Relaxed structures: Pna21 ZnGeN2(100) on 6H SiC(0001)B

2 cells of ZnGeN2(100) on 8 of SiC(0001)B, with [010] along [11-20]; the film is strained by +2.8% and −4.2% in the plane and +1.0% along its normal. The learned potential PET-MAD placed the film on the substrate, for up to three pairs of terminations. DFT then relaxed up to 6 Å on each side of the interface, with the rest of the substrate held and the rest of the film rigid, and the same atoms of each slab alone.

The interface (72 C, 28 Ge, 56 N, 72 Si and 28 Zn atoms), relaxed in r2SCAN+rVV10:
256
Lattice="6.1485 0 0 0 10.6495 0 0 0 53.76" pbc="T T F"
Si 0.003 1.832 6.746
Si 1.49 4.412 6.747
Si 4.657 4.412 6.745
Si 3.077 7.157 6.746
Si 1.583 9.737 6.745
Si 4.564 9.737 6.747
C 6.148 0.001 6.969
C 1.524 2.672 6.998
C 4.631 2.674 7
C 3.073 5.326 6.969
C 6.148 5.307 6.998
C 1.556 7.999 7
C 4.599 7.997 6.998
C 3.073 10.631 6.998
Si 3.074 0.032 8.861
Si 1.565 2.648 8.86
Si 4.585 2.648 8.861
Si -0.001 5.357 8.861
Si 1.511 7.972 8.861
Si 4.639 7.972 8.86
Si 0 0.001 8.972
Si 3.074 5.326 8.972
C 0 1.78 9.507
C 3.074 1.776 9.526
C 1.532 4.436 9.507
C 4.616 4.436 9.507
C 0 7.101 9.526
C 3.074 7.105 9.507
C 1.541 9.76 9.507
C 4.606 9.761 9.507
Si 0 1.775 11.407
Si 3.074 1.775 11.407
Si 1.537 4.437 11.407
Si 4.611 4.437 11.407
Si 0 7.1 11.407
Si 3.074 7.1 11.407
Si 1.537 9.762 11.407
Si 4.611 9.762 11.407
C 1.537 0.887 12.033
C 4.611 0.887 12.033
C 0 3.55 12.033
C 3.074 3.55 12.033
C 1.537 6.212 12.033
C 4.611 6.212 12.033
C 0 8.875 12.033
C 3.074 8.875 12.033
Si 1.537 0.887 13.919
Si 4.611 0.887 13.919
Si 0 3.55 13.919
Si 3.074 3.55 13.919
Si 1.537 6.212 13.919
Si 4.611 6.212 13.919
Si 0 8.875 13.919
Si 3.074 8.875 13.919
C 0 0 14.543
C 3.074 0 14.543
C 1.537 2.662 14.543
C 4.611 2.662 14.543
C 0 5.325 14.543
C 3.074 5.325 14.543
C 1.537 7.987 14.543
C 4.611 7.987 14.543
Si 0 0 16.434
Si 3.074 0 16.434
Si 1.537 2.662 16.434
Si 4.611 2.662 16.434
Si 0 5.325 16.434
Si 3.074 5.325 16.434
Si 1.537 7.987 16.434
Si 4.611 7.987 16.434
C 1.537 0.887 17.065
C 4.611 0.887 17.065
C 0 3.55 17.065
C 3.074 3.55 17.065
C 1.537 6.212 17.065
C 4.611 6.212 17.065
C 0 8.875 17.065
C 3.074 8.875 17.065
Si 1.537 0.887 18.95
Si 4.611 0.887 18.95
Si 0 3.55 18.95
Si 3.074 3.55 18.95
Si 1.537 6.212 18.95
Si 4.611 6.212 18.95
Si 0 8.875 18.95
Si 3.074 8.875 18.95
C 0 1.775 19.576
C 3.074 1.775 19.576
C 1.537 4.437 19.576
C 4.611 4.437 19.576
C 0 7.1 19.576
C 3.074 7.1 19.576
C 1.537 9.762 19.576
C 4.611 9.762 19.576
Si 0 1.775 21.462
Si 3.074 1.775 21.462
Si 1.537 4.437 21.462
Si 4.611 4.437 21.462
Si 0 7.1 21.462
Si 3.074 7.1 21.462
Si 1.537 9.762 21.462
Si 4.611 9.762 21.462
C 0 0 22.086
C 3.074 0 22.086
C 1.537 2.662 22.086
C 4.611 2.662 22.086
C 0 5.325 22.086
C 3.074 5.325 22.086
C 1.537 7.987 22.086
C 4.611 7.987 22.086
Si 1.538 2.649 23.976
Si 4.611 2.667 23.996
Si 3.1 5.323 23.97
Si 6.121 5.333 23.976
Si 1.528 7.972 24.008
Si 4.622 7.98 23.994
Si 3.077 10.64 23.96
Si 6.145 10.643 23.951
C 1.534 4.452 24.503
C 3.084 1.745 24.608
C 6.14 1.749 24.612
C 3.091 7.079 24.634
C 1.533 9.786 24.589
C 4.614 9.781 24.585
C 4.611 4.428 24.698
C 6.134 7.078 24.652
Si 1.531 4.554 26.312
Si 3.089 1.747 26.486
Si 6.136 1.753 26.492
Si 3.07 7.031 26.54
Si 1.438 9.773 26.469
Si 4.706 9.751 26.463
Si 0.012 7.131 26.608
Si 4.607 4.403 26.68
C 3.073 8.894 26.888
C 2.965 3.511 27.033
C 0.099 3.519 27.052
C 1.538 6.203 27.146
C 0.002 8.884 27.085
C 4.617 0.88 27.242
C 1.54 0.96 27.216
C 4.615 6.198 27.315
Si 1.534 3.097 28.139
Si 3.022 9.13 28.575
Zn 1.514 5.948 29.209
Ge 4.615 0.713 29.332
Zn 1.526 0.626 29.37
Ge 4.594 5.896 29.367
N 4.363 9.397 29.624
N 1.568 3.807 29.651
N 4.522 4.104 29.69
N 1.762 9.196 29.66
Zn 6.132 8.532 30.11
N 3.176 1.41 30.275
N 3.139 6.68 30.32
N 6.059 1.164 30.413
N 6.068 6.53 30.37
Ge 3.127 3.298 30.461
Zn 6.05 3.258 30.518
Ge 3.099 8.464 30.797
Zn 3.068 0.624 32.181
Ge 6.118 0.555 32.218
N 2.997 3.817 32.23
Zn 3.06 5.833 32.218
Ge 6.124 5.93 32.185
N 0.056 9.334 32.225
N 0.055 4.064 32.356
N 3.018 9.215 32.395
N 1.422 1.365 33.043
N 1.431 6.702 33.043
Ge 1.504 3.247 33.138
N 4.685 1.179 33.241
Zn 4.617 3.233 33.223
N 4.678 6.509 33.236
Ge 1.459 8.571 33.162
Zn 4.679 8.538 33.26
N 1.583 3.855 34.887
N 1.583 9.18 34.887
Zn 1.502 0.586 34.967
Ge 4.578 0.597 35.022
Zn 1.502 5.911 34.967
Ge 4.578 5.922 35.022
N 4.497 4.045 35.061
N 4.497 9.369 35.061
N 3.119 1.382 35.834
N 3.119 6.706 35.834
Ge 3.039 3.258 35.875
Zn 6.114 3.251 35.928
Ge 3.039 8.583 35.875
Zn 6.114 8.576 35.928
N 6.036 1.192 36.01
N 6.036 6.517 36.01
N 2.961 3.854 37.634
N 2.961 9.179 37.634
Zn 3.041 0.588 37.716
Zn 3.041 5.912 37.716
Ge 6.114 0.596 37.77
N 0.044 4.044 37.809
Ge 6.114 5.921 37.77
N 0.044 9.368 37.809
N 1.424 1.383 38.583
Ge 1.504 3.259 38.622
N 1.424 6.708 38.583
Ge 1.504 8.584 38.622
Zn 4.576 3.248 38.677
Zn 4.576 8.573 38.677
N 4.658 1.193 38.756
N 4.658 6.517 38.756
N 1.583 3.855 40.382
N 1.583 9.18 40.382
Zn 1.502 0.586 40.462
Ge 4.578 0.597 40.517
Zn 1.502 5.911 40.462
Ge 4.578 5.922 40.517
N 4.497 4.045 40.555
N 4.497 9.369 40.555
N 3.119 1.382 41.329
N 3.119 6.706 41.329
Ge 3.039 3.258 41.37
Zn 6.114 3.251 41.423
Ge 3.039 8.583 41.37
Zn 6.114 8.576 41.423
N 6.036 1.192 41.504
N 6.036 6.517 41.504
N 2.962 3.862 43.133
N 2.962 9.187 43.133
Zn 3.044 0.593 43.222
Zn 3.044 5.918 43.222
Ge 6.101 0.618 43.277
N 0.026 4.057 43.3
Ge 6.101 5.943 43.277
N 0.026 9.382 43.3
N 1.427 1.387 44.062
Ge 1.483 3.244 44.057
Zn 4.588 3.211 44.121
N 1.427 6.712 44.062
Zn 4.588 8.536 44.121
Ge 1.483 8.569 44.057
N 4.642 1.172 44.267
N 4.642 6.497 44.267
N 1.579 3.873 45.862
N 1.579 9.198 45.862
Zn 1.479 0.575 46.062
Ge 4.673 0.637 46.12
Zn 1.479 5.9 46.062
Ge 4.673 5.961 46.12
N 4.562 4.067 46.157
N 4.562 9.392 46.157
Ge 3.089 3.12 46.503
Ge 3.089 8.445 46.503
Zn 6.136 3.025 46.721
Zn 6.136 8.35 46.721
N 3.12 1.392 46.763
N 3.12 6.717 46.763
N 6.09 1.181 47.026
N 6.09 6.505 47.026

The strained slab of Pna21 ZnGeN2(100) alone (28 Ge, 56 N and 28 Zn atoms), relaxed in r2SCAN+rVV10:
112
Lattice="6.1485 0 0 0 10.6495 0 0 0 30.72" pbc="T T F"
N 4.622 1.136 6.522
N 4.622 6.46 6.522
N 1.453 0.925 6.804
Zn 4.574 4.608 6.835
N 1.453 6.25 6.804
Zn 4.574 9.932 6.835
Ge 1.476 4.518 7.034
Ge 1.476 9.842 7.034
Ge 6.044 1.681 7.428
N 0.006 3.575 7.423
Ge 6.044 7.006 7.428
N 0.006 8.899 7.423
Zn 3.09 1.744 7.492
Zn 3.09 7.069 7.492
N 2.982 3.764 7.702
N 2.982 9.088 7.702
N 6.074 1.15 9.291
N 6.074 6.475 9.291
Zn 6.126 4.438 9.431
Zn 6.126 9.763 9.431
N 3.141 0.935 9.498
Ge 3.081 4.407 9.492
N 3.141 6.26 9.498
Ge 3.081 9.732 9.492
Zn 1.524 1.734 10.328
Ge 4.617 1.71 10.275
N 4.538 3.594 10.254
Ge 4.617 7.035 10.275
Zn 1.524 7.059 10.328
N 4.538 8.918 10.254
N 1.604 3.79 10.422
N 1.604 9.115 10.422
N 4.682 1.132 12.05
N 4.682 6.457 12.05
Zn 4.602 4.401 12.13
Zn 4.602 9.726 12.13
N 1.448 0.943 12.223
Ge 1.529 4.39 12.185
N 1.448 6.267 12.223
Ge 1.529 9.715 12.185
Ge 6.139 1.729 13.038
N 0.07 3.606 12.997
Ge 6.139 7.054 13.038
N 0.07 8.93 12.997
Zn 3.065 1.736 13.091
Zn 3.065 7.061 13.091
N 2.987 3.795 13.172
N 2.987 9.12 13.172
N 6.061 1.133 14.797
N 6.061 6.458 14.797
Ge 3.065 4.391 14.932
Zn 6.14 4.4 14.878
Ge 3.065 9.716 14.932
Zn 6.14 9.725 14.878
N 3.144 0.944 14.972
N 3.144 6.268 14.972
N 4.523 3.604 15.746
N 4.523 8.929 15.746
Zn 1.527 1.739 15.84
Ge 4.603 1.728 15.785
Zn 1.527 7.064 15.84
Ge 4.603 7.053 15.785
N 1.609 3.795 15.919
N 1.609 9.119 15.919
N 4.682 1.132 17.544
N 4.682 6.457 17.544
Zn 4.602 4.401 17.625
Zn 4.602 9.726 17.625
N 1.448 0.943 17.718
Ge 1.529 4.39 17.679
N 1.448 6.267 17.718
Ge 1.529 9.715 17.679
Ge 6.139 1.729 18.532
N 0.07 3.606 18.492
Ge 6.139 7.054 18.532
N 0.07 8.93 18.492
Zn 3.065 1.736 18.586
Zn 3.065 7.061 18.586
N 2.987 3.795 18.667
N 2.987 9.12 18.667
N 6.062 1.125 20.295
N 6.062 6.45 20.295
Ge 3.052 4.369 20.439
Zn 6.144 4.394 20.385
Ge 3.052 9.694 20.439
Zn 6.144 9.719 20.385
N 3.126 0.93 20.463
N 3.126 6.255 20.463
Ge 4.582 1.743 21.22
N 4.527 3.6 21.225
Ge 4.582 7.068 21.22
N 4.527 8.925 21.225
Zn 1.539 1.776 21.284
Zn 1.539 7.101 21.284
N 1.593 3.815 21.43
N 1.593 9.14 21.43
N 4.679 1.114 23.024
N 4.679 6.439 23.024
Zn 4.579 4.412 23.225
Zn 4.579 9.737 23.225
N 1.514 0.92 23.32
Ge 1.624 4.351 23.283
N 1.514 6.245 23.32
Ge 1.624 9.675 23.283
Ge 0.04 1.867 23.666
Ge 0.04 7.192 23.666
Zn 3.087 1.962 23.884
N 0.071 3.595 23.925
Zn 3.087 7.287 23.884
N 0.071 8.92 23.925
N 3.041 3.807 24.189
N 3.041 9.131 24.189

The interface (72 C, 28 Ge, 56 N, 72 Si and 28 Zn atoms), relaxed in r2SCAN+rVV10:
256
Lattice="6.1485 0 0 0 10.6495 0 0 0 53.76" pbc="T T F"
Si 1.538 0.93 6.739
Si 0.037 3.525 6.738
Si 3.036 3.524 6.738
Si 4.613 6.254 6.739
Si 3.112 8.85 6.738
Si 6.11 8.849 6.738
C 0.026 1.786 7.024
C 3.053 1.784 7.02
C 1.537 4.404 7.023
C 4.61 4.434 6.986
C 3.1 7.111 7.024
C 6.127 7.109 7.02
C 4.611 9.728 7.023
C 1.536 9.758 6.986
Si 3.081 1.769 8.904
Si 6.143 1.771 8.906
Si 1.538 4.443 8.905
Si 0.007 7.094 8.904
Si 3.068 7.096 8.906
Si 4.612 9.768 8.905
Si 4.611 4.436 8.997
Si 1.537 9.761 8.997
C 3.078 0 9.539
C 6.144 0.002 9.539
C 4.61 2.658 9.539
C 0.003 5.325 9.539
C 3.07 5.327 9.539
C 1.536 7.982 9.539
C 1.538 2.662 9.557
C 4.612 7.986 9.557
Si 0 0 11.444
Si 3.074 0 11.444
Si 1.537 2.662 11.444
Si 4.611 2.662 11.444
Si 0 5.325 11.444
Si 3.074 5.325 11.444
Si 1.537 7.987 11.444
Si 4.611 7.987 11.444
C 0 1.775 12.075
C 3.074 1.775 12.075
C 1.537 4.437 12.075
C 4.611 4.437 12.075
C 0 7.1 12.075
C 3.074 7.1 12.075
C 1.537 9.762 12.075
C 4.611 9.762 12.075
Si 0 1.775 13.96
Si 3.074 1.775 13.96
Si 1.537 4.437 13.96
Si 4.611 4.437 13.96
Si 0 7.1 13.96
Si 3.074 7.1 13.96
Si 1.537 9.762 13.96
Si 4.611 9.762 13.96
C 1.537 0.887 14.586
C 4.611 0.887 14.586
C 0 3.55 14.586
C 3.074 3.55 14.586
C 1.537 6.212 14.586
C 4.611 6.212 14.586
C 0 8.875 14.586
C 3.074 8.875 14.586
Si 1.537 0.887 16.471
Si 4.611 0.887 16.471
Si 0 3.55 16.471
Si 3.074 3.55 16.471
Si 1.537 6.212 16.471
Si 4.611 6.212 16.471
Si 0 8.875 16.471
Si 3.074 8.875 16.471
C 0 0 17.096
C 3.074 0 17.096
C 1.537 2.662 17.096
C 4.611 2.662 17.096
C 0 5.325 17.096
C 3.074 5.325 17.096
C 1.537 7.987 17.096
C 4.611 7.987 17.096
Si 0 0 18.986
Si 3.074 0 18.986
Si 1.537 2.662 18.986
Si 4.611 2.662 18.986
Si 0 5.325 18.986
Si 3.074 5.325 18.986
Si 1.537 7.987 18.986
Si 4.611 7.987 18.986
C 1.537 0.887 19.617
C 4.611 0.887 19.617
C 0 3.55 19.617
C 3.074 3.55 19.617
C 1.537 6.212 19.617
C 4.611 6.212 19.617
C 0 8.875 19.617
C 3.074 8.875 19.617
Si 1.537 0.887 21.503
Si 4.611 0.887 21.503
Si 0 3.55 21.503
Si 3.074 3.55 21.503
Si 1.537 6.212 21.503
Si 4.611 6.212 21.503
Si 0 8.875 21.503
Si 3.074 8.875 21.503
C 0 1.775 22.128
C 3.074 1.775 22.128
C 1.537 4.437 22.128
C 4.611 4.437 22.128
C 0 7.1 22.128
C 3.074 7.1 22.128
C 1.537 9.762 22.128
C 4.611 9.762 22.128
Si 3.089 1.78 24.028
Si 6.134 1.78 24.031
Si 1.537 4.448 23.967
Si 4.611 4.411 24.033
Si 0.012 7.101 24.025
Si 3.06 7.102 24.022
Si 1.537 9.743 24.026
Si 4.61 9.767 23.983
C 1.54 2.693 24.549
C 4.608 8.001 24.545
C 0.01 5.307 24.625
C 3.065 5.309 24.621
C 0.008 10.635 24.635
C 3.065 10.638 24.633
C 1.537 7.988 24.743
C 4.61 2.657 24.754
Si 1.54 2.759 26.374
Si 4.608 8.084 26.377
Si 0.041 5.303 26.503
Si 3.034 5.303 26.496
Si 3.143 10.621 26.516
Si 6.079 10.622 26.518
Si 1.536 7.95 26.729
Si 4.612 2.657 26.779
C 0.118 1.768 27.099
C 2.959 1.762 27.117
C 3.178 7.078 27.11
C 6.037 7.082 27.097
C 1.544 4.429 27.23
C 4.608 9.748 27.15
C 4.605 4.545 27.256
C 1.548 9.833 27.365
Si 1.531 1.133 28.109
Si 4.61 6.428 28.129
Zn 4.596 9.875 29.288
Ge 1.504 4.49 29.419
N 4.63 1.173 29.532
Zn 4.58 4.204 29.502
Ge 1.516 9.598 29.575
N 1.447 6.283 29.685
N 1.435 0.858 29.764
N 4.646 6.335 29.767
N 0.109 3.592 30.275
N 0.007 8.901 30.29
Ge 6.019 1.726 30.456
Zn 3.106 1.758 30.532
N 2.921 3.787 30.452
Ge 0.027 7.024 30.489
Zn 3 7.067 30.549
N 3.025 9.095 30.469
N 6.096 1.147 32.223
Zn 0.004 4.413 32.199
N 6.089 6.468 32.245
Zn 6.13 9.75 32.219
Ge 3.045 4.401 32.254
Ge 3.073 9.726 32.274
N 3.138 0.933 32.383
N 3.138 6.259 32.393
N 4.519 3.608 33.056
N 4.525 8.929 33.084
Ge 4.61 1.73 33.155
Zn 1.542 1.758 33.229
Zn 1.543 7.082 33.242
Ge 4.606 7.051 33.161
N 1.606 3.798 33.267
N 1.608 9.127 33.258
N 4.683 1.132 34.905
N 4.683 6.457 34.905
Ge 1.53 4.391 35.04
Zn 4.602 4.402 34.985
Ge 1.53 9.715 35.04
Zn 4.602 9.726 34.985
N 1.448 0.943 35.078
N 1.448 6.268 35.078
Zn 3.066 1.737 35.946
Ge 6.139 1.729 35.893
N 0.071 3.606 35.852
Zn 3.066 7.061 35.946
Ge 6.139 7.054 35.893
N 0.071 8.931 35.852
N 2.988 3.796 36.027
N 2.988 9.12 36.027
N 6.061 1.133 37.652
Zn 6.141 4.4 37.733
N 6.061 6.458 37.652
Zn 6.141 9.725 37.733
N 3.144 0.944 37.826
Ge 3.066 4.391 37.787
N 3.144 6.269 37.826
Ge 3.066 9.716 37.787
Ge 4.604 1.729 38.64
N 4.524 3.604 38.601
Ge 4.604 7.053 38.64
N 4.524 8.929 38.601
Zn 1.528 1.739 38.695
Zn 1.528 7.064 38.695
N 1.609 3.795 38.774
N 1.609 9.12 38.774
N 4.683 1.132 40.399
N 4.683 6.457 40.399
Ge 1.53 4.391 40.534
Zn 4.602 4.402 40.48
Ge 1.53 9.715 40.534
Zn 4.602 9.726 40.48
N 1.448 0.943 40.573
N 1.448 6.268 40.573
N 0.071 3.606 41.347
N 0.071 8.931 41.347
Zn 3.066 1.737 41.441
Ge 6.139 1.729 41.387
Zn 3.066 7.061 41.441
Ge 6.139 7.054 41.387
N 2.988 3.796 41.522
N 2.988 9.12 41.522
N 6.062 1.125 43.15
Zn 6.144 4.394 43.24
N 6.062 6.45 43.15
Zn 6.144 9.719 43.24
N 3.127 0.931 43.318
Ge 3.053 4.369 43.294
N 3.127 6.255 43.318
Ge 3.053 9.694 43.294
Ge 4.583 1.743 44.075
Zn 1.539 1.776 44.139
N 4.527 3.6 44.08
Zn 1.539 7.101 44.139
Ge 4.583 7.068 44.075
N 4.527 8.925 44.08
N 1.593 3.815 44.285
N 1.593 9.14 44.285
N 4.679 1.114 45.879
N 4.679 6.439 45.879
Ge 1.624 4.351 46.138
Zn 4.579 4.412 46.08
Ge 1.624 9.676 46.138
Zn 4.579 9.737 46.08
N 1.514 0.92 46.174
N 1.514 6.245 46.174
Ge 0.041 1.867 46.521
Ge 0.041 7.192 46.521
Zn 3.087 1.962 46.739
Zn 3.087 7.287 46.739
N 0.071 3.595 46.78
N 0.071 8.92 46.78
N 3.042 3.807 47.044
N 3.042 9.132 47.044
